Relaxed structures from a DFT study of the asymmetric 45.0° grain boundary (4 -4 1)/(-1 -14 10) (Σ99) in fluorite CoSi2

They can include metastable forms and reference structures, such as a clean host or a free molecule. Learned potentials proposed many of the starting structures, and made any amorphous part.

A form of the boundary (191 Co and 382 Si atoms), relaxed in r2SCAN:
573
Lattice="11.276 0 0.0124 3.7587 21.5918 0.0071 -0.8682 5.3144 29.6913" pbc="T T T"
Si 4.7 5.413 0.038
Si 12.216 5.414 0.03
Si 8.456 5.381 0.056
Co 4.687 17.491 0.222
Co 8.463 17.497 0.243
Co 12.222 17.486 0.2
Si 6.574 18.81 0.394
Si 10.344 18.804 0.447
Si 14.091 18.815 0.437
Si 4.699 8.014 0.496
Si 8.448 8.026 0.507
Si 12.219 8.039 0.478
Co 2.826 9.341 0.696
Co 6.57 9.346 0.711
Co 10.328 9.347 0.714
Si 8.453 10.644 0.948
Si 6.58 21.418 0.876
Si 10.344 21.437 0.921
Si 14.097 21.425 0.899
Si 12.214 10.642 0.952
Si 4.69 10.651 0.952
Co 0.935 1.135 1.191
Co 4.702 1.124 1.153
Co 8.468 1.145 1.237
Si 2.822 2.435 1.381
Si 6.573 2.451 1.375
Si 10.349 2.463 1.402
Si 4.69 13.244 1.353
Si 8.47 13.23 1.359
Si 12.208 13.225 1.398
Co 6.595 14.584 1.547
Co 2.823 14.535 1.6
Co 10.32 14.548 1.604
Si 12.208 15.841 1.793
Si 4.696 15.86 1.831
Si 2.829 5.071 1.878
Si 6.58 5.053 1.855
Si 10.343 5.057 1.884
Si 8.473 15.903 1.872
Co 4.708 6.383 2.144
Co 8.446 6.388 2.124
Co 12.219 6.396 2.094
Si 2.829 7.71 2.337
Si 10.33 7.706 2.335
Si 4.691 18.459 2.294
Si 8.496 18.478 2.314
Si 12.213 18.461 2.258
Si 6.572 7.718 2.356
Co 6.567 19.774 2.469
Co 10.366 19.8 2.532
Co 14.077 19.8 2.543
Si 8.451 21.066 2.737
Si 2.806 10.303 2.778
Si 6.555 10.297 2.789
Si 10.323 10.308 2.798
Si 4.744 21.095 2.762
Si 12.2 21.112 2.786
Si 6.573 12.883 3.027
Co 4.67 11.646 3.078
Co 8.439 11.611 3.069
Co 12.212 11.607 3.081
Si 4.695 2.051 3.236
Si 10.327 12.908 3.238
Si 0.973 2.069 3.295
Si 8.486 2.072 3.332
Si 2.785 12.943 3.287
Co 2.85 3.383 3.468
Co 6.582 3.376 3.475
Co 10.343 3.372 3.526
Si 0.962 4.717 3.649
Si 2.792 15.493 3.633
Si 6.588 15.498 3.594
Si 10.321 15.51 3.649
Si 4.719 4.742 3.71
Si 8.49 4.734 3.669
Co 12.186 16.82 3.88
Co 4.722 16.804 4.014
Si 14.124 18.083 4.033
Si 6.605 18.156 4.026
Si 12.225 7.436 4.132
Co 8.517 16.931 4.064
Si 4.7 7.333 4.231
Si 8.431 7.382 4.186
Si 10.459 18.25 4.208
Co 2.847 8.705 4.45
Co 10.3 8.703 4.449
Si 14.097 20.949 4.41
Co 6.55 8.726 4.479
Si 6.622 20.696 4.56
Si 10.369 20.778 4.564
Si 4.696 10.022 4.66
Si 8.42 10.004 4.732
Si 12.17 9.984 4.691
Co 8.447 21.973 4.857
Si 6.582 1.71 5
Co 4.72 21.976 5.009
Si 2.878 1.775 5.129
Co 6.551 13.65 5.118
Si 10.384 1.838 5.203
Si 4.558 12.496 5.232
Si 8.497 12.458 5.206
Si 12.17 12.497 5.205
Si 4.694 15.001 5.326
Si 8.383 15.025 5.261
Co 12.222 21.993 5.346
Si 2.912 4.443 5.429
Si 6.633 4.445 5.396
Co 10.311 13.845 5.369
Co 2.735 13.926 5.443
Si 12.121 15.165 5.42
Si 10.409 4.44 5.519
Co 1.001 5.765 5.649
Co 8.469 5.714 5.805
Si 10.365 6.951 5.873
Co 4.787 5.684 5.998
Si 2.876 7.002 6.037
Si 6.62 7.054 5.978
Si 12.52 17.626 5.969
Si 4.715 19.874 5.97
Si 5.626 17.17 6.14
Co 6.866 19.035 6.163
Co 11.272 19.495 6.237
Co 3.472 17.935 6.254
Si 9.129 18.571 6.336
Si 2.774 9.801 6.359
Si 13.452 20.027 6.42
Si 10.211 9.544 6.542
Si 6.406 9.685 6.558
Co 8.061 16.655 6.781
Si 4.838 1.389 6.861
Si 6.509 14.95 6.904
Si 2.713 15.745 6.946
Si 1.146 1.567 7.003
Co 8.391 10.985 7.023
Si 6.532 12.379 7.026
Si 8.499 3.922 7.073
Si 1.185 4.154 7.113
Co 12.085 10.689 7.058
Co 4.581 11.066 7.09
Si 2.627 12.329 7.116
Si 10.364 12.271 7.077
Si 10.025 15.301 7.06
Co 7.001 2.103 7.199
Co 3.208 2.937 7.163
Co 10.582 2.965 7.335
Si 5.299 3.773 7.29
Si 8.117 20.652 7.285
Si 11.026 21.441 7.514
Si 13.353 22.496 7.478
Co 3.954 21.15 7.673
Si 7.912 6.213 8.122
Co 6.186 7.832 8.114
Si 1.567 8.491 8.091
Si 8.183 9.015 8.118
Si 5.867 19.898 8.109
Si 10.426 7.476 8.211
Si 4.33 9.139 8.163
Co 3.491 6.987 8.3
Si 11.784 18.355 8.321
Si 3.424 18.968 8.284
Co 9.862 19.658 8.287
Co 1.005 6.207 8.378
Co 5.305 17.713 8.353
Si 9.492 17.329 8.53
Si 5.447 5.734 8.631
Co 11.466 16.053 8.562
Si 2.887 4.681 8.733
Co 7.1 4.141 8.84
Si 4.657 15.539 8.831
Si 7.108 16.359 8.822
Co 6.487 14.061 8.898
Si 10.852 13.81 9.004
Si 2.051 14.695 8.97
Co 1.753 2.6 9.056
Co 12.771 12.478 9.071
Si 8.407 12.765 9.066
Si 9.067 2.958 9.199
Si 11.357 4.09 9.168
Si 7.509 23.036 9.208
Co 12.064 22.394 9.35
Si 6.443 2.083 9.375
Si 3.435 11.194 9.399
Si 5.851 11.903 9.372
Si 5.205 21.957 9.484
Si 12.223 10.341 9.605
Co 7.863 10.663 9.629
Co 7.288 20.751 9.584
Si 13.969 21.1 9.653
Co 8.992 7.308 9.901
Co 2.844 8.971 9.907
Si 11.427 20.255 9.928
Si 9.732 9.473 9.998
Co 13.302 18.903 9.99
Si 4.715 7.703 10.215
Si 7.025 8.581 10.155
Si 6.494 18.495 10.172
Si 8.922 19.277 10.215
Si 2.096 6.829 10.318
Si 3.966 17.592 10.318
Co 4.019 5.54 10.448
Si 10.877 6.057 10.41
Si 12.739 16.712 10.443
Co 8.352 17.103 10.489
Si 8.298 5.117 10.563
Si 10.268 15.847 10.588
Si 7.706 14.888 10.746
Co 3.368 15.398 10.681
Si 5.84 4.191 10.79
Si 3.225 3.352 10.877
Co 9.629 13.654 10.889
Si 5.248 14.074 10.889
Co 5.072 2 11.038
Co 10.16 3.884 10.966
Si 2.701 13.205 11.002
Si 0.761 2.481 11.094
Si 11.544 12.385 11.138
Co 4.581 11.912 11.248
Si 13.342 23.182 11.237
Si 9.025 11.508 11.403
Co 3.956 21.856 11.393
Si 10.813 22.296 11.39
Si 6.518 10.637 11.529
Co 10.98 10.206 11.58
Si 5.871 20.58 11.619
Si 8.34 21.418 11.575
Si 3.987 9.759 11.74
Si 1.554 8.891 11.842
Si 3.302 19.672 11.816
Co 10.224 20.115 11.854
Si 10.24 8.019 11.965
Co 5.862 8.45 11.995
Co 5.214 18.408 12.043
Si 12.113 18.79 11.992
Si 7.766 7.134 12.096
Co 0.829 6.727 12.191
Si 9.634 17.91 12.215
Si 5.213 6.263 12.321
Si 2.728 5.408 12.424
Co 11.497 16.593 12.361
Si 7.052 17.037 12.36
Co 7.094 4.976 12.518
Si 4.599 16.19 12.464
Si 2.108 15.306 12.607
Si 0.222 4.558 12.672
Si 10.855 14.416 12.731
Co 6.466 14.848 12.676
Co 2.075 3.227 12.825
Si 8.935 3.652 12.844
Si 6.42 2.77 12.886
Co 12.744 13.128 12.949
Si 8.371 13.561 12.881
Si 5.837 12.674 13.07
Co 12.08 23.062 13.127
Si 7.705 23.496 13.071
Si 3.357 11.831 13.222
Si 5.207 22.627 13.196
Co 7.753 11.391 13.299
Si 12.142 10.964 13.399
Co 7.071 21.309 13.444
Si 13.975 21.741 13.35
Si 9.65 10.092 13.51
Co 2.73 9.651 13.649
Si 11.498 20.883 13.575
Si 7.136 9.224 13.715
Si 8.942 19.999 13.739
Co 13.359 19.561 13.759
Co 9.005 7.902 13.858
Si 4.586 8.324 13.869
Si 6.439 19.132 13.869
Si 2.089 7.463 13.99
Si 3.974 18.26 13.996
Si 12.741 17.377 14.136
Co 8.327 17.811 14.088
Co 3.963 6.13 14.215
Si 10.872 6.592 14.165
Si 8.363 5.725 14.316
Si 10.218 16.493 14.292
Co 3.342 16.076 14.39
Si 5.862 4.84 14.467
Si 7.716 15.616 14.464
Si 3.332 3.959 14.608
Co 10.241 4.416 14.579
Si 5.213 14.755 14.607
Co 9.61 14.321 14.67
Co 5.22 2.659 14.846
Si 0.843 3.096 14.776
Si 2.697 13.888 14.767
Si 11.502 13.022 14.924
Si 13.356 23.814 14.916
Co 4.589 12.589 15.022
Si 8.986 12.156 15.085
Co 3.958 22.495 15.113
Si 10.867 22.951 15.083
Si 6.483 11.295 15.227
Si 8.337 22.07 15.224
Co 10.857 10.834 15.302
Si 3.981 10.417 15.4
Si 5.836 21.185 15.375
Si 3.327 20.318 15.527
Co 10.236 20.78 15.477
Co 5.873 9.099 15.604
Si 1.458 9.533 15.556
Si 10.225 8.65 15.695
Si 12.11 19.447 15.702
Si 7.76 7.778 15.822
Si 9.613 18.587 15.823
Co 5.194 19.008 15.833
Co 0.84 7.349 15.933
Si 5.257 6.912 15.952
Co 11.47 17.259 16.043
Si 7.063 17.686 15.976
Si 2.701 6.027 16.117
Co 7.128 5.601 16.247
Si 4.549 16.818 16.181
Si 0.224 5.169 16.341
Si 2.057 15.946 16.293
Co 6.446 15.519 16.392
Si 8.992 4.283 16.495
Si 10.842 15.079 16.469
Si 6.494 3.414 16.621
Co 2.119 3.849 16.564
Si 8.362 14.236 16.621
Co 1.455 13.782 16.743
Si 5.828 13.349 16.81
Si 5.264 23.258 16.848
Si 7.779 24.14 16.806
Co 12.124 23.683 16.867
Co 7.733 12.062 17.015
Si 3.344 12.495 16.961
Si 13.977 22.352 17.02
Si 12.091 11.604 17.085
Si 9.6 10.72 17.227
Co 7.105 21.934 17.174
Si 7.147 9.873 17.332
Co 2.702 10.317 17.331
Si 11.471 21.502 17.267
Si 8.986 20.647 17.37
Si 4.565 9 17.476
Co 13.37 20.183 17.501
Co 8.985 8.503 17.649
Si 6.433 19.776 17.596
Si 2.086 8.121 17.699
Co 8.337 18.46 17.697
Si 3.959 18.891 17.727
Co 3.975 6.795 17.838
Si 12.645 18.019 17.849
Si 10.897 7.238 17.876
Si 10.213 17.152 17.951
Si 5.859 5.492 18.117
Si 8.328 6.33 18.073
Co 3.219 16.705 18.111
Si 7.681 16.273 18.162
Si 3.386 4.615 18.301
Co 10.243 5.054 18.298
Si 5.174 15.402 18.288
Co 9.618 14.998 18.444
Si 0.857 3.728 18.455
Si 2.655 14.525 18.553
Si 13.438 24.43 18.598
Si 11.498 13.705 18.689
Co 4.039 23.026 18.726
Co 9.127 24.91 18.654
Si 8.951 12.837 18.802
Co 4.571 13.256 18.803
Si 10.974 23.558 18.815
Si 6.493 12.022 18.945
Si 8.359 22.719 18.901
Co 10.831 11.512 19.011
Si 3.931 11.063 19.104
Si 5.901 21.794 19.129
Co 5.847 9.807 19.203
Si 1.461 10.198 19.249
Co 10.18 21.371 19.243
Si 3.322 20.853 19.281
Si 10.233 9.318 19.373
Si 12.103 20.081 19.373
Si 5.277 7.634 19.477
Si 7.705 8.415 19.52
Si 7.174 18.33 19.537
Si 9.484 19.207 19.476
Co 0.897 8.007 19.702
Si 4.467 17.437 19.693
Si 2.772 6.655 19.763
Co 11.355 17.939 19.785
Co 5.207 19.602 19.791
Si 0.23 5.81 20.039
Co 6.911 6.16 20.108
Co 6.336 16.247 20.062
Si 1.976 16.569 20.086
Si 8.994 4.953 20.207
Co 2.135 4.516 20.342
Si 8.348 15.007 20.319
Si 10.764 15.716 20.293
Si 7.757 24.827 20.316
Si 6.69 3.874 20.484
Si 2.842 22.82 20.523
Si 5.132 23.953 20.492
Si 5.792 14.145 20.626
Co 1.429 14.432 20.621
Co 12.446 24.31 20.635
Si 12.148 12.215 20.722
Si 3.347 13.101 20.688
Co 7.712 12.849 20.794
Si 7.091 10.551 20.869
Si 9.542 11.371 20.861
Co 7.099 22.769 20.852
Si 11.312 22.23 20.958
Co 2.733 10.857 21.13
Si 8.752 21.176 21.06
Si 4.708 9.582 21.161
Co 8.894 9.198 21.338
Co 13.194 20.703 21.314
Co 4.337 7.252 21.405
Si 10.775 7.942 21.407
Si 2.415 8.555 21.371
Co 10.708 19.923 21.392
Si 9.869 17.771 21.528
Si 3.773 19.434 21.481
Si 8.332 7.012 21.582
Si 6.016 17.896 21.574
Si 12.632 18.42 21.601
Co 8.013 19.078 21.577
Si 6.287 20.698 21.569
Co 10.245 5.761 22.018
Si 0.847 4.414 22.213
Si 3.173 5.469 22.177
Si 6.082 6.259 22.407
Si 8.9 23.137 22.402
Co 3.617 23.946 22.356
Co 10.991 23.973 22.529
Co 7.198 24.807 22.493
Si 4.174 11.61 22.631
Si 3.835 14.64 22.614
Si 11.572 14.581 22.576
Co 9.618 15.844 22.602
Co 2.114 16.221 22.633
Si 13.014 22.756 22.578
Si 5.7 22.988 22.618
Si 11.486 11.166 22.746
Si 7.668 14.532 22.665
Co 5.809 15.925 22.668
Si 13.054 25.343 22.689
Si 7.69 11.96 22.788
Si 9.361 25.521 22.83
Co 6.138 10.255 22.911
Si 7.793 17.225 23.133
Si 3.988 17.367 23.15
Si 0.747 6.883 23.271
Si 11.425 17.109 23.333
Si 5.07 8.339 23.355
Co 10.727 8.975 23.437
Co 2.927 7.416 23.454
Co 7.333 7.875 23.528
Si 8.574 9.74 23.552
Si 9.484 7.036 23.722
Si 1.679 9.285 23.723
Si 7.579 19.856 23.713
Si 11.323 19.908 23.654
Co 9.412 21.227 23.693
Si 3.834 19.959 23.818
Co 5.73 21.196 23.887
Co 13.198 21.145 24.043
Co 11.464 12.984 24.249
Si 3.79 22.47 24.173
Co 1.977 4.917 24.345
Si 2.078 11.745 24.271
Co 3.889 13.065 24.323
Si 7.566 22.466 24.295
Si 11.287 22.468 24.262
Si 5.817 11.885 24.431
Si 9.505 11.91 24.365
Si 2.03 14.413 24.487
Si 9.641 14.415 24.459
Si 5.702 14.452 24.485
Si 3.815 25.072 24.489
Co 7.648 13.26 24.574
Si 11.321 25.135 24.563
Co 9.479 4.934 24.682
Si 7.617 25.201 24.691
Co 5.752 4.937 24.835
Si 2.029 16.926 25.001
Si 5.779 16.907 24.96
Si 9.503 16.888 25.031
Si 3.83 6.132 25.128
Si 7.577 6.214 25.131
Co 3.899 18.208 25.243
Co 7.649 18.185 25.213
Co 11.352 18.205 25.242
Si 0.103 5.961 25.282
Si 3.74 8.66 25.483
Si 5.768 19.528 25.506
Si 9.499 19.577 25.46
Co 5.682 9.979 25.628
Si 1.974 19.474 25.559
Si 0.075 8.827 25.658
Si 7.594 8.754 25.666
Co 9.477 10.106 25.677
Co 2.013 10.09 25.811
Si 3.878 11.4 26.042
Si 5.709 22.176 26.022
Si 9.48 22.168 25.982
Si 13.237 22.194 26.042
Si 7.611 11.412 26.098
Si 11.407 11.418 26.059
Co 3.856 23.538 26.165
Co 7.617 23.534 26.216
Co 11.349 23.528 26.223
Si 11.414 13.967 26.405
Si 5.713 24.838 26.36
Si 13.226 24.841 26.396
Si 3.872 14.002 26.454
Si 9.504 24.859 26.455
Co 1.987 15.303 26.61
Co 5.76 15.299 26.623
Co 9.529 15.264 26.614
Si 7.626 14.027 26.665
Si 2 5.798 26.905
Si 9.455 5.815 26.929
Si 3.876 16.602 26.893
Si 7.644 16.613 26.902
Si 11.393 16.607 26.913
Si 5.748 5.844 26.954
Co 0.122 7.111 27.148
Co 3.833 7.11 27.159
Co 7.632 7.136 27.223
Si 7.627 19.192 27.335
Si 1.986 8.45 27.433
Si 5.703 8.432 27.377
Si 9.508 8.451 27.398
Si 3.869 19.205 27.357
Si 11.37 19.201 27.355
Co 9.491 20.528 27.547
Co 1.98 20.514 27.598
Co 5.753 20.522 27.567
Si 5.726 11.007 27.819
Si 11.37 21.84 27.813
Si 3.856 21.853 27.808
Si 7.619 21.858 27.837
Si 9.503 11.05 27.861
Si 1.991 11.069 27.899
Co 7.604 12.326 28.145
Co 3.879 12.362 28.087
Co 11.376 12.376 28.092
Si 1.991 13.685 28.294
Si 5.729 13.68 28.332
Si 9.509 13.667 28.339
Si 3.85 24.447 28.29
Si 7.626 24.459 28.316
Si 11.377 24.475 28.31
Co 5.731 25.766 28.454
Co 9.497 25.786 28.538
Co 13.264 25.775 28.501
Si 1.986 16.268 28.739
Si 5.746 16.266 28.743
Si 9.509 16.26 28.74
Si 0.102 5.486 28.793
Si 3.855 5.473 28.77
Si 7.619 5.493 28.816
Co 3.871 17.564 28.977
Co 7.629 17.564 28.981
Co 11.373 17.569 28.996
Si 3.855 8.106 29.244
Si 1.98 18.871 29.213
Si 5.751 18.884 29.184
Si 9.5 18.896 29.196
Si 0.108 8.095 29.254
Si 7.626 8.1 29.298
Co 5.737 9.413 29.449
Co 1.978 9.424 29.491
Co 9.512 9.419 29.469
Si 5.743 21.529 29.635
Si 1.983 21.496 29.662
Si 9.499 21.498 29.654
